Relaxed structures from a DFT study of W(NtBu)2(NMe2)2 adsorbed on TiN(111), with a full layer of NH in the places of the next N

They can include metastable forms and reference structures, such as a clean host or a free molecule. Learned potentials proposed many of the starting structures, and made any amorphous part.

A slab (C12H49N80O19Ti76W), relaxed in r2SCAN+rVV10 with the first 76 atoms held:
237
Lattice="13.0203 0 0 -6.5102 11.2759 0 0 0 34" pbc="T T F"
O 1.713 0.198 5
O 6.853 0.791 5
O 11.992 1.385 5
O 4.112 1.978 5
O 9.251 2.572 5
O 1.371 3.165 5
O 6.51 3.759 5
O -1.371 4.352 5
O 3.769 4.946 5
O 8.909 5.539 5
O 1.028 6.133 5
O 6.168 6.726 5
O -1.713 7.319 5
O 3.426 7.913 5
O -4.454 8.506 5
O 0.685 9.1 5
O 5.825 9.693 5
O -2.056 10.287 5
O 3.084 10.88 5
Ti 3.426 0.396 5.95
Ti 8.566 0.989 5.95
Ti 0.685 1.583 5.95
Ti 5.825 2.176 5.95
Ti 10.964 2.769 5.95
Ti 3.084 3.363 5.95
Ti 8.223 3.957 5.95
Ti 0.343 4.55 5.95
Ti 5.482 5.143 5.95
Ti -2.398 5.737 5.95
Ti 2.741 6.33 5.95
Ti 7.881 6.924 5.95
Ti 0 7.517 5.95
Ti 5.14 8.111 5.95
Ti -2.741 8.704 5.95
Ti 2.398 9.298 5.95
Ti -5.482 9.891 5.95
Ti -0.343 10.485 5.95
Ti 4.797 11.078 5.95
N 0 0 7.17
N 5.14 0.594 7.17
N 10.279 1.187 7.17
N 2.398 1.78 7.17
N 7.538 2.374 7.17
N -0.343 2.967 7.17
N 4.797 3.561 7.17
N 9.937 4.154 7.17
N 2.056 4.748 7.17
N 7.195 5.341 7.17
N -0.685 5.935 7.17
N 4.454 6.528 7.17
N -3.426 7.122 7.17
N 1.713 7.715 7.17
N 6.853 8.309 7.17
N -1.028 8.902 7.17
N 4.112 9.495 7.17
N -3.769 10.089 7.17
N 1.371 10.682 7.17
Ti 1.713 0.198 8.389
Ti 6.853 0.791 8.389
Ti 11.992 1.385 8.389
Ti 4.112 1.978 8.389
Ti 9.251 2.572 8.389
Ti 1.371 3.165 8.389
Ti 6.51 3.759 8.389
Ti -1.371 4.352 8.389
Ti 3.769 4.946 8.389
Ti 8.909 5.539 8.389
Ti 1.028 6.133 8.389
Ti 6.168 6.726 8.389
Ti -1.713 7.319 8.389
Ti 3.426 7.913 8.389
Ti -4.454 8.506 8.389
Ti 0.685 9.1 8.389
Ti 5.825 9.693 8.389
Ti -2.056 10.287 8.389
Ti 3.084 10.88 8.389
N 3.427 0.396 9.609
N 8.566 0.989 9.61
N 0.686 1.583 9.61
N 5.825 2.176 9.609
N 10.966 2.77 9.609
N 3.084 3.364 9.609
N 8.224 3.957 9.609
N 0.344 4.55 9.61
N 5.483 5.144 9.609
N -2.397 5.737 9.61
N 2.741 6.331 9.61
N 7.881 6.924 9.609
N 0.001 7.518 9.611
N 5.14 8.111 9.609
N -2.74 8.704 9.61
N 2.398 9.298 9.609
N -5.482 9.891 9.608
N -0.342 10.485 9.61
N 4.798 11.078 9.609
Ti 0.001 0.002 10.829
Ti 5.141 0.594 10.833
Ti 10.28 1.186 10.829
Ti 2.401 1.781 10.829
Ti 7.539 2.374 10.828
Ti -0.341 2.969 10.834
Ti 4.798 3.562 10.831
Ti 9.939 4.154 10.832
Ti 2.057 4.748 10.834
Ti 7.198 5.341 10.832
Ti -0.681 5.934 10.833
Ti 4.457 6.528 10.827
Ti -3.426 7.122 10.828
Ti 1.715 7.716 10.835
Ti 6.856 8.308 10.832
Ti -1.024 8.904 10.833
Ti 4.116 9.496 10.828
Ti -3.768 10.09 10.831
Ti 1.371 10.682 10.835
N 1.713 0.199 12.047
N 11.993 1.385 12.049
N 4.112 1.978 12.049
N 9.252 2.571 12.047
N 6.51 3.758 12.049
N 3.771 4.946 12.049
N 8.909 5.541 12.049
N -1.711 7.32 12.048
N 3.429 7.913 12.047
N -4.454 8.504 12.05
N 5.824 9.693 12.049
N 3.085 10.881 12.049
N 6.853 0.791 12.051
N 1.371 3.166 12.052
N -1.367 4.352 12.053
N 1.027 6.132 12.055
N 6.168 6.725 12.05
N 0.684 9.101 12.056
N -2.053 10.287 12.051
Ti 3.429 0.397 13.279
Ti 8.568 0.995 13.278
Ti 0.69 1.581 13.281
Ti 5.827 2.177 13.28
Ti 10.969 2.768 13.282
Ti 3.086 3.36 13.28
Ti 8.221 3.958 13.277
Ti 0.342 4.553 13.296
Ti 5.481 5.144 13.282
Ti -2.398 5.734 13.277
Ti 2.744 6.325 13.277
Ti 7.884 6.924 13.291
Ti 0.005 7.52 13.292
Ti 5.136 8.11 13.281
Ti -2.744 8.706 13.277
Ti 2.4 9.305 13.279
Ti -5.486 9.89 13.278
Ti -0.343 10.483 13.296
Ti 4.798 11.078 13.28
N 9.934 4.153 14.338
N 1.721 7.716 14.344
N -3.772 10.089 14.338
N 5.14 0.595 14.357
N 10.28 1.189 14.355
N 2.4 1.778 14.356
N 7.54 2.375 14.355
N -0.341 2.964 14.356
N 4.798 3.56 14.354
N 2.059 4.747 14.357
N 7.196 5.34 14.355
N -0.689 5.937 14.363
N 4.453 6.528 14.356
N -3.422 7.121 14.354
N 6.851 8.308 14.352
N -1.033 8.899 14.361
N 4.111 9.495 14.355
N 1.374 10.686 14.355
N -6.508 11.274 14.355
H 9.907 4.121 15.349
H -3.807 10.12 15.348
H 0 -0.001 15.37
H 5.14 0.618 15.372
H 10.287 1.175 15.369
H 2.413 1.782 15.37
H 7.536 2.373 15.37
H -0.333 2.939 15.37
H 4.803 3.559 15.368
H 2.081 4.725 15.371
H 7.196 5.336 15.37
H -0.722 5.98 15.376
H 4.463 6.524 15.371
H -3.356 7.116 15.366
H 1.819 7.721 15.351
H 6.846 8.3 15.366
H -1.088 8.864 15.374
H 4.119 9.495 15.37
H 1.395 10.718 15.369
H 0.702 8.911 16.584
H 1.05 6.435 16.701
H -4.17 8.513 16.703
H -1.549 4.312 16.756
H 9.219 5.594 16.829
H -2.5 10.493 16.881
H 10.612 2.843 17.253
H 8.405 4.106 17.346
H -5.477 9.547 17.304
H 2.644 0.224 17.402
C -1.895 3.738 17.618
C -4.66 8.883 17.605
C 8.945 4.991 17.697
C 0.596 8.919 17.678
C -3.073 10.83 17.748
C 0.994 6.546 17.794
H -0.096 9.716 17.948
H 7.939 8.03 18.142
H 1.581 9.154 18.106
H -1.021 3.426 18.196
H 0.636 5.606 18.212
H 2.013 6.723 18.165
N 0.111 7.639 18.164
H 8.276 5.582 18.326
H 4.107 0.116 18.403
C 10.193 4.59 18.489
C -3.662 9.626 18.497
N -2.102 5.756 18.903
N -2.577 8.762 18.864
W -1.519 7.393 19.228
H 9.231 2.896 19.45
H -5.188 10.782 19.524
C 9.781 3.796 19.735
C -4.368 10.104 19.772
H 10.664 3.497 20.303
H -4.772 9.251 20.32
H 9.146 4.407 20.379
H -3.666 10.63 20.422
N -1.139 7.473 21.151
H -1.318 9.561 21.257
H -0.952 5.404 21.427
C -1.077 8.716 21.898
C -0.86 6.327 21.995
H -0.075 8.875 22.319
H 0.155 6.38 22.413
H -1.788 8.7 22.736
H -1.562 6.288 22.841

A slab (C12H49N80O19Ti76W), relaxed in r2SCAN+rVV10 with the first 76 atoms held:
237
Lattice="13.0203 0 0 -6.5102 11.2759 0 0 0 34" pbc="T T F"
O 1.713 0.198 5
O 6.853 0.791 5
O 11.992 1.385 5
O 4.112 1.978 5
O 9.251 2.572 5
O 1.371 3.165 5
O 6.51 3.759 5
O -1.371 4.352 5
O 3.769 4.946 5
O 8.909 5.539 5
O 1.028 6.133 5
O 6.168 6.726 5
O -1.713 7.319 5
O 3.426 7.913 5
O -4.454 8.506 5
O 0.685 9.1 5
O 5.825 9.693 5
O -2.056 10.287 5
O 3.084 10.88 5
Ti 3.426 0.396 5.95
Ti 8.566 0.989 5.95
Ti 0.685 1.583 5.95
Ti 5.825 2.176 5.95
Ti 10.964 2.769 5.95
Ti 3.084 3.363 5.95
Ti 8.223 3.957 5.95
Ti 0.343 4.55 5.95
Ti 5.482 5.143 5.95
Ti -2.398 5.737 5.95
Ti 2.741 6.33 5.95
Ti 7.881 6.924 5.95
Ti 0 7.517 5.95
Ti 5.14 8.111 5.95
Ti -2.741 8.704 5.95
Ti 2.398 9.298 5.95
Ti -5.482 9.891 5.95
Ti -0.343 10.485 5.95
Ti 4.797 11.078 5.95
N 0 0 7.17
N 5.14 0.594 7.17
N 10.279 1.187 7.17
N 2.398 1.78 7.17
N 7.538 2.374 7.17
N -0.343 2.967 7.17
N 4.797 3.561 7.17
N 9.937 4.154 7.17
N 2.056 4.748 7.17
N 7.195 5.341 7.17
N -0.685 5.935 7.17
N 4.454 6.528 7.17
N -3.426 7.122 7.17
N 1.713 7.715 7.17
N 6.853 8.309 7.17
N -1.028 8.902 7.17
N 4.112 9.495 7.17
N -3.769 10.089 7.17
N 1.371 10.682 7.17
Ti 1.713 0.198 8.389
Ti 6.853 0.791 8.389
Ti 11.992 1.385 8.389
Ti 4.112 1.978 8.389
Ti 9.251 2.572 8.389
Ti 1.371 3.165 8.389
Ti 6.51 3.759 8.389
Ti -1.371 4.352 8.389
Ti 3.769 4.946 8.389
Ti 8.909 5.539 8.389
Ti 1.028 6.133 8.389
Ti 6.168 6.726 8.389
Ti -1.713 7.319 8.389
Ti 3.426 7.913 8.389
Ti -4.454 8.506 8.389
Ti 0.685 9.1 8.389
Ti 5.825 9.693 8.389
Ti -2.056 10.287 8.389
Ti 3.084 10.88 8.389
N 3.427 0.395 9.609
N 8.567 0.99 9.61
N 0.685 1.583 9.61
N 5.826 2.176 9.609
N 10.964 2.77 9.61
N 3.084 3.364 9.609
N 8.224 3.957 9.61
N 0.343 4.55 9.61
N 5.483 5.144 9.61
N -2.397 5.736 9.61
N 2.742 6.33 9.61
N 7.881 6.925 9.611
N 0.001 7.517 9.609
N 5.141 8.111 9.61
N -2.741 8.705 9.61
N 2.4 9.298 9.609
N -5.481 9.89 9.61
N -0.342 10.485 9.608
N 4.798 11.078 9.61
Ti 5.142 0.593 10.829
Ti 10.28 1.188 10.831
Ti 2.402 1.781 10.83
Ti 7.541 2.373 10.831
Ti -0.341 2.97 10.83
Ti 4.8 3.561 10.831
Ti 9.938 4.154 10.836
Ti 2.057 4.746 10.834
Ti 7.197 5.343 10.83
Ti -0.682 5.936 10.832
Ti 4.457 6.529 10.83
Ti -3.424 7.121 10.828
Ti 1.716 7.716 10.828
Ti 6.854 8.312 10.84
Ti -1.025 8.902 10.83
Ti 4.114 9.495 10.832
Ti -3.768 10.089 10.832
Ti 1.372 10.683 10.83
Ti -6.507 11.273 10.831
N 1.714 0.194 12.049
N 6.855 0.79 12.05
N 11.99 1.387 12.045
N 4.112 1.979 12.049
N 6.511 3.759 12.048
N 3.771 4.945 12.05
N 8.908 5.542 12.049
N 1.028 6.132 12.05
N -1.713 7.319 12.048
N 3.428 7.912 12.048
N 0.685 9.1 12.049
N -2.054 10.287 12.047
N 3.084 10.881 12.048
N 9.254 2.569 12.054
N 1.372 3.168 12.05
N -1.368 4.35 12.054
N 6.168 6.726 12.052
N -4.454 8.509 12.054
N 5.829 9.694 12.057
Ti 3.429 0.397 13.276
Ti 8.572 0.989 13.289
Ti 0.689 1.588 13.261
Ti 5.824 2.174 13.277
Ti 10.965 2.768 13.296
Ti 3.085 3.362 13.29
Ti 8.22 3.954 13.278
Ti 0.339 4.548 13.294
Ti 5.482 5.145 13.284
Ti -2.396 5.739 13.277
Ti 2.742 6.333 13.276
Ti 7.886 6.921 13.284
Ti 0.003 7.518 13.28
Ti 5.142 8.112 13.287
Ti -2.739 8.703 13.276
Ti 2.396 9.297 13.275
Ti -5.482 9.898 13.307
Ti -0.341 10.485 13.284
Ti 4.803 11.072 13.276
N 2.397 1.778 14.349
N 9.933 4.156 14.34
N 2.059 4.749 14.347
N 4.107 9.494 14.349
N 0.001 0.009 14.354
N 5.141 0.593 14.354
N 10.286 1.182 14.359
N 7.535 2.373 14.35
N -0.342 2.962 14.362
N 4.8 3.559 14.351
N 7.198 5.339 14.357
N -0.684 5.937 14.357
N 4.454 6.528 14.357
N -3.423 7.119 14.355
N 1.715 7.714 14.353
N 6.855 8.306 14.361
N -1.028 8.902 14.354
N -3.762 10.091 14.355
N 1.373 10.681 14.356
H 9.902 4.203 15.35
H -0.013 0.164 15.357
H 5.141 0.599 15.368
H 10.345 1.118 15.37
H 2.352 1.708 15.36
H 7.524 2.366 15.364
H -0.32 2.91 15.377
H 4.818 3.544 15.364
H 2.084 4.793 15.358
H 7.198 5.335 15.372
H -0.69 5.967 15.371
H 4.452 6.529 15.372
H -3.406 7.125 15.37
H 1.711 7.712 15.368
H 6.86 8.283 15.375
H -1.021 8.895 15.368
H 4.05 9.482 15.361
H -3.685 10.087 15.366
H 1.374 10.679 15.371
H 9.531 2.532 16.617
H 2.883 3.236 16.618
H 5.485 10.134 16.694
H -5.228 10.371 16.705
H -1.762 4.463 16.858
H 0.845 4.811 16.999
H 8.266 3.469 17.425
H 3.985 4.346 17.445
H 9.884 5.404 17.48
C 9.116 2.8 17.59
C 3.275 3.527 17.594
H 2.057 5.95 17.627
C 5.388 10.595 17.686
C -5.238 10.835 17.701
H 4.445 11.143 17.725
H 2.087 0.282 17.757
C -2.314 4.738 17.76
N -0.004 0.216 17.932
C 1.374 5.14 17.897
H 3.808 2.676 18.024
H 8.755 1.891 18.077
H -1.636 5.281 18.42
H 5.349 9.784 18.428
H -5.05 10.042 18.44
C 10.177 3.484 18.462
C 2.138 3.969 18.523
H 0.636 5.527 18.602
N 11.249 2.559 18.698
N 1.256 2.855 18.736
W -0.178 1.854 19.011
H 8.752 4.593 19.67
C 9.56 3.871 19.812
H 3.378 5.259 19.753
C 2.719 4.396 19.877
H 9.152 2.99 20.312
H 3.295 3.581 20.319
H 10.318 4.315 20.459
H 1.914 4.663 20.565
N -0.16 1.407 20.918
H 10.782 1.164 21.073
H 1.918 1.592 21.142
C 11.67 1.126 21.7
C 1.037 1.37 21.74
H 11.73 0.13 22.157
H 1.165 0.38 22.197
H 11.556 1.856 22.513
H 0.973 2.104 22.555

A slab (C12H49N80O19Ti76W), relaxed in r2SCAN+rVV10 with the first 76 atoms held:
237
Lattice="13.0203 0 0 -6.5102 11.2759 0 0 0 34" pbc="T T F"
O 1.713 0.198 5
O 6.853 0.791 5
O 11.992 1.385 5
O 4.112 1.978 5
O 9.251 2.572 5
O 1.371 3.165 5
O 6.51 3.759 5
O -1.371 4.352 5
O 3.769 4.946 5
O 8.909 5.539 5
O 1.028 6.133 5
O 6.168 6.726 5
O -1.713 7.319 5
O 3.426 7.913 5
O -4.454 8.506 5
O 0.685 9.1 5
O 5.825 9.693 5
O -2.056 10.287 5
O 3.084 10.88 5
Ti 3.426 0.396 5.95
Ti 8.566 0.989 5.95
Ti 0.685 1.583 5.95
Ti 5.825 2.176 5.95
Ti 10.964 2.769 5.95
Ti 3.084 3.363 5.95
Ti 8.223 3.957 5.95
Ti 0.343 4.55 5.95
Ti 5.482 5.143 5.95
Ti -2.398 5.737 5.95
Ti 2.741 6.33 5.95
Ti 7.881 6.924 5.95
Ti 0 7.517 5.95
Ti 5.14 8.111 5.95
Ti -2.741 8.704 5.95
Ti 2.398 9.298 5.95
Ti -5.482 9.891 5.95
Ti -0.343 10.485 5.95
Ti 4.797 11.078 5.95
N 0 0 7.17
N 5.14 0.594 7.17
N 10.279 1.187 7.17
N 2.398 1.78 7.17
N 7.538 2.374 7.17
N -0.343 2.967 7.17
N 4.797 3.561 7.17
N 9.937 4.154 7.17
N 2.056 4.748 7.17
N 7.195 5.341 7.17
N -0.685 5.935 7.17
N 4.454 6.528 7.17
N -3.426 7.122 7.17
N 1.713 7.715 7.17
N 6.853 8.309 7.17
N -1.028 8.902 7.17
N 4.112 9.495 7.17
N -3.769 10.089 7.17
N 1.371 10.682 7.17
Ti 1.713 0.198 8.389
Ti 6.853 0.791 8.389
Ti 11.992 1.385 8.389
Ti 4.112 1.978 8.389
Ti 9.251 2.572 8.389
Ti 1.371 3.165 8.389
Ti 6.51 3.759 8.389
Ti -1.371 4.352 8.389
Ti 3.769 4.946 8.389
Ti 8.909 5.539 8.389
Ti 1.028 6.133 8.389
Ti 6.168 6.726 8.389
Ti -1.713 7.319 8.389
Ti 3.426 7.913 8.389
Ti -4.454 8.506 8.389
Ti 0.685 9.1 8.389
Ti 5.825 9.693 8.389
Ti -2.056 10.287 8.389
Ti 3.084 10.88 8.389
N 3.428 0.396 9.61
N 8.567 0.989 9.61
N 0.684 1.582 9.61
N 5.826 2.176 9.61
N 10.965 2.77 9.61
N 3.085 3.363 9.609
N 8.225 3.957 9.61
N 0.342 4.55 9.609
N 5.484 5.143 9.609
N -2.397 5.737 9.61
N 2.742 6.331 9.609
N 7.882 6.923 9.609
N 0 7.518 9.61
N 5.14 8.111 9.61
N -2.739 8.705 9.61
N 2.399 9.298 9.61
N -5.481 9.892 9.61
N -0.342 10.485 9.611
N 4.798 11.078 9.61
Ti 0.001 0 10.835
Ti 5.142 0.593 10.833
Ti 10.284 1.187 10.832
Ti 2.399 1.78 10.826
Ti 7.539 2.377 10.831
Ti -0.34 2.968 10.835
Ti 4.8 3.562 10.833
Ti 9.94 4.156 10.831
Ti 2.056 4.748 10.828
Ti 7.197 5.34 10.835
Ti -0.684 5.936 10.83
Ti 4.457 6.527 10.826
Ti -3.424 7.123 10.831
Ti 1.714 7.714 10.833
Ti 6.856 8.309 10.829
Ti -1.024 8.904 10.836
Ti 4.113 9.497 10.833
Ti -3.766 10.089 10.833
Ti 1.371 10.681 10.832
N 1.715 0.199 12.05
N 6.851 0.791 12.05
N 4.113 1.977 12.048
N 9.255 2.574 12.047
N 1.37 3.164 12.047
N 3.77 4.948 12.046
N 1.028 6.133 12.048
N 6.167 6.725 12.047
N 3.426 7.912 12.047
N -4.452 8.507 12.049
N 11.991 1.383 12.057
N 6.512 3.758 12.056
N -1.372 4.352 12.052
N 8.912 5.538 12.051
N -1.713 7.318 12.051
N 0.686 9.101 12.056
N 5.825 9.695 12.052
N -2.053 10.288 12.054
N 3.087 10.877 12.05
Ti 3.427 0.397 13.284
Ti 8.569 0.986 13.264
Ti 0.686 1.585 13.282
Ti 5.834 2.181 13.291
Ti 10.964 2.765 13.293
Ti 3.078 3.362 13.268
Ti 8.225 3.957 13.287
Ti 0.345 4.556 13.276
Ti 5.485 5.142 13.287
Ti -2.397 5.735 13.289
Ti 2.747 6.328 13.277
Ti 7.887 6.928 13.274
Ti 0.002 7.517 13.283
Ti 5.144 8.107 13.274
Ti -2.742 8.706 13.282
Ti 2.392 9.299 13.291
Ti -5.481 9.889 13.28
Ti -0.343 10.485 13.297
Ti 4.796 11.081 13.302
N 7.546 2.368 14.348
N 4.789 3.56 14.345
N 4.111 9.486 14.344
N 5.141 0.599 14.357
N 10.276 1.187 14.355
N 2.399 1.782 14.356
N -0.338 2.971 14.351
N 9.936 4.151 14.365
N 2.058 4.747 14.351
N 7.198 5.345 14.353
N -0.682 5.935 14.359
N 4.456 6.527 14.356
N -3.426 7.122 14.357
N 1.717 7.711 14.354
N 6.854 8.306 14.352
N -1.03 8.899 14.356
N -3.77 10.09 14.356
N 1.373 10.685 14.36
N -6.506 11.274 14.358
H 0.071 0.003 15.37
H 5.144 0.645 15.37
H 10.176 1.185 15.37
H 2.402 1.785 15.371
H 7.65 2.34 15.357
H -0.322 3.017 15.364
H 4.699 3.551 15.354
H 9.931 4.125 15.38
H 2.058 4.745 15.365
H 7.227 5.417 15.364
H -0.674 5.933 15.373
H 4.458 6.527 15.371
H -3.422 7.128 15.372
H 1.732 7.671 15.367
H 6.857 8.305 15.366
H -1.043 8.853 15.369
H 4.093 9.425 15.353
H -3.76 10.089 15.371
H 1.38 10.772 15.373
H 6.373 3.863 16.482
H 4.903 10.766 16.655
H 0.801 9.067 16.784
H -1.248 10.518 16.805
H 11.989 1.756 16.916
H 5.969 2.221 16.994
H 3.336 10.16 17.235
C 6.36 3.177 17.338
H 8.401 4.944 17.405
C 4.168 10.825 17.467
N 10.199 0.913 17.601
C 11.306 1.838 17.772
H 10.952 2.872 17.807
N 7.7 3.015 17.872
C 0.67 8.91 17.857
C -1.331 10.414 17.889
H 0.021 8.043 18.005
H 5.681 3.588 18.1
H -2.004 9.579 18.103
N 7.407 0.011 18.207
H 4.743 0.051 18.298
C 8.262 4.292 18.279
H 1.644 8.694 18.301
H 4.651 10.471 18.392
W 8.509 1.352 18.533
C 0.051 10.158 18.502
H 11.876 1.637 18.693
H 9.232 4.159 18.76
H 7.601 4.809 18.989
C -0.071 9.969 20.014
N 8.918 1.578 20.234
H -0.691 9.099 20.244
H 0.916 9.825 20.458
H -0.525 10.851 20.468
H 10.994 0.395 21.419
H 10.89 2.924 21.415
C 9.198 1.587 21.64
H 9.353 3.747 21.727
H 3.022 10.724 21.734
C 10.062 0.368 21.986
C 9.958 2.875 21.981
H 7.343 0.618 22.201
H 7.253 2.385 22.163
C 7.885 1.536 22.429
H 10.194 2.914 23.047
H 10.301 0.354 23.052
H 8.08 1.568 23.503

A slab (C12H49N80O19Ti76W), relaxed in r2SCAN+rVV10 with the first 76 atoms held:
237
Lattice="13.0203 0 0 -6.5102 11.2759 0 0 0 34" pbc="T T F"
O 1.713 0.198 5
O 6.853 0.791 5
O 11.992 1.385 5
O 4.112 1.978 5
O 9.251 2.572 5
O 1.371 3.165 5
O 6.51 3.759 5
O -1.371 4.352 5
O 3.769 4.946 5
O 8.909 5.539 5
O 1.028 6.133 5
O 6.168 6.726 5
O -1.713 7.319 5
O 3.426 7.913 5
O -4.454 8.506 5
O 0.685 9.1 5
O 5.825 9.693 5
O -2.056 10.287 5
O 3.084 10.88 5
Ti 3.426 0.396 5.95
Ti 8.566 0.989 5.95
Ti 0.685 1.583 5.95
Ti 5.825 2.176 5.95
Ti 10.964 2.769 5.95
Ti 3.084 3.363 5.95
Ti 8.223 3.957 5.95
Ti 0.343 4.55 5.95
Ti 5.482 5.143 5.95
Ti -2.398 5.737 5.95
Ti 2.741 6.33 5.95
Ti 7.881 6.924 5.95
Ti 0 7.517 5.95
Ti 5.14 8.111 5.95
Ti -2.741 8.704 5.95
Ti 2.398 9.298 5.95
Ti -5.482 9.891 5.95
Ti -0.343 10.485 5.95
Ti 4.797 11.078 5.95
N 0 0 7.17
N 5.14 0.594 7.17
N 10.279 1.187 7.17
N 2.398 1.78 7.17
N 7.538 2.374 7.17
N -0.343 2.967 7.17
N 4.797 3.561 7.17
N 9.937 4.154 7.17
N 2.056 4.748 7.17
N 7.195 5.341 7.17
N -0.685 5.935 7.17
N 4.454 6.528 7.17
N -3.426 7.122 7.17
N 1.713 7.715 7.17
N 6.853 8.309 7.17
N -1.028 8.902 7.17
N 4.112 9.495 7.17
N -3.769 10.089 7.17
N 1.371 10.682 7.17
Ti 1.713 0.198 8.389
Ti 6.853 0.791 8.389
Ti 11.992 1.385 8.389
Ti 4.112 1.978 8.389
Ti 9.251 2.572 8.389
Ti 1.371 3.165 8.389
Ti 6.51 3.759 8.389
Ti -1.371 4.352 8.389
Ti 3.769 4.946 8.389
Ti 8.909 5.539 8.389
Ti 1.028 6.133 8.389
Ti 6.168 6.726 8.389
Ti -1.713 7.319 8.389
Ti 3.426 7.913 8.389
Ti -4.454 8.506 8.389
Ti 0.685 9.1 8.389
Ti 5.825 9.693 8.389
Ti -2.056 10.287 8.389
Ti 3.084 10.88 8.389
N 3.427 0.396 9.609
N 8.567 0.99 9.609
N 0.686 1.583 9.609
N 5.825 2.177 9.61
N 10.966 2.77 9.609
N 3.085 3.363 9.609
N 8.224 3.958 9.609
N 0.343 4.55 9.609
N 5.483 5.144 9.61
N -2.398 5.737 9.61
N 2.742 6.331 9.609
N 7.881 6.924 9.61
N 0 7.518 9.609
N 5.141 8.111 9.61
N -2.74 8.703 9.609
N 2.399 9.298 9.61
N -5.482 9.89 9.61
N -0.341 10.484 9.609
N 4.798 11.078 9.61
Ti 0.001 -0.001 10.83
Ti 5.144 0.594 10.826
Ti 10.282 1.189 10.828
Ti 2.401 1.781 10.834
Ti 7.54 2.375 10.83
Ti -0.339 2.967 10.834
Ti 4.798 3.562 10.832
Ti 9.937 4.154 10.831
Ti 2.057 4.745 10.828
Ti 7.196 5.342 10.836
Ti -0.682 5.935 10.832
Ti 4.458 6.529 10.83
Ti -3.426 7.121 10.831
Ti 1.714 7.718 10.829
Ti 6.854 8.308 10.837
Ti -1.026 8.903 10.835
Ti 4.114 9.495 10.833
Ti -3.768 10.088 10.828
Ti 1.374 10.683 10.833
N 1.713 0.196 12.048
N 6.852 0.793 12.047
N 11.994 1.383 12.05
N 4.114 1.98 12.049
N 9.253 2.574 12.049
N -1.369 4.353 12.05
N 3.771 4.942 12.047
N 1.024 6.132 12.046
N 3.428 7.917 12.047
N -2.054 10.287 12.047
N 3.086 10.88 12.049
N 1.373 3.165 12.055
N 6.51 3.76 12.053
N 8.91 5.54 12.051
N 6.166 6.726 12.057
N -1.712 7.318 12.051
N -4.453 8.506 12.051
N 0.688 9.099 12.055
N 5.824 9.692 12.054
Ti 2.739 6.33 13.249
Ti 3.434 0.39 13.271
Ti 8.57 0.995 13.272
Ti 0.689 1.581 13.284
Ti 5.826 2.179 13.283
Ti 10.964 2.771 13.281
Ti 3.081 3.365 13.294
Ti 8.226 3.957 13.283
Ti 0.347 4.547 13.288
Ti 5.482 5.147 13.294
Ti -2.396 5.737 13.281
Ti 7.882 6.924 13.284
Ti 0.003 7.52 13.292
Ti 5.14 8.109 13.296
Ti -2.743 8.702 13.28
Ti 2.395 9.295 13.293
Ti -5.48 9.894 13.282
Ti -0.339 10.487 13.281
Ti 4.798 11.078 13.283
N 2.405 1.772 14.343
N -0.343 2.965 14.35
N 4.445 6.527 14.348
N -1.029 8.904 14.347
N 1.374 10.691 14.345
N 0.003 0.001 14.357
N 5.141 0.592 14.355
N 10.28 1.187 14.354
N 7.541 2.373 14.353
N 4.795 3.561 14.361
N 9.939 4.154 14.356
N 2.059 4.753 14.356
N 7.199 5.34 14.358
N -0.682 5.934 14.354
N -3.424 7.122 14.357
N 1.716 7.709 14.357
N 6.855 8.31 14.357
N 4.11 9.495 14.361
N -3.766 10.089 14.354
H 5.141 0.596 15.37
H 10.277 1.189 15.368
H 2.438 1.713 15.353
H 7.546 2.371 15.367
H -0.356 2.944 15.363
H 4.786 3.547 15.376
H 9.949 4.154 15.371
H 2.089 4.847 15.368
H 7.224 5.338 15.372
H -0.687 5.917 15.367
H 4.299 6.505 15.351
H -3.413 7.116 15.371
H 1.767 7.626 15.369
H 6.881 8.312 15.372
H -1.047 8.921 15.36
H 4.096 9.506 15.375
H -3.761 10.089 15.368
H 1.391 10.754 15.355
H 6.512 11.267 15.372
H 1.65 3.123 16.592
H 0.916 9.225 16.6
H 5.272 5.446 16.8
H 4.967 7.813 16.777
H -0.704 7.31 16.881
H -0.403 4.554 16.976
H 0.847 1.719 17.31
H -0.251 10.351 17.312
C 1.456 2.601 17.53
C 0.563 9.655 17.539
H -1.893 8.425 17.58
H -1.229 3.14 17.66
C 4.817 5.385 17.799
C -1.054 7.762 17.811
C 4.504 7.778 17.773
H 3.755 8.569 17.833
C -0.59 3.997 17.896
H 4.299 4.43 17.884
H 2.409 2.271 17.952
N 3.886 6.483 18.01
H 1.381 10.214 17.999
C 0.735 3.533 18.508
H 5.635 5.404 18.534
H -1.407 6.969 18.472
H 5.292 7.99 18.511
C 0.085 8.541 18.475
H -1.121 4.647 18.593
N 1.197 7.673 18.744
N 1.589 4.657 18.772
W 2.235 6.277 19.066
H -1.25 9.805 19.63
H -0.184 1.941 19.664
C 0.468 2.802 19.83
C -0.399 9.14 19.801
H 1.404 2.448 20.265
H 0.399 9.715 20.274
H -0.013 3.474 20.543
H -0.706 8.346 20.485
N 2.646 6.35 20.981
H 2.41 8.428 21.146
H 2.931 4.283 21.197
C 2.933 5.187 21.801
C 2.631 7.567 21.772
H 3.914 5.283 22.284
H 3.603 7.729 22.257
H 2.183 5.077 22.597
H 1.872 7.507 22.565
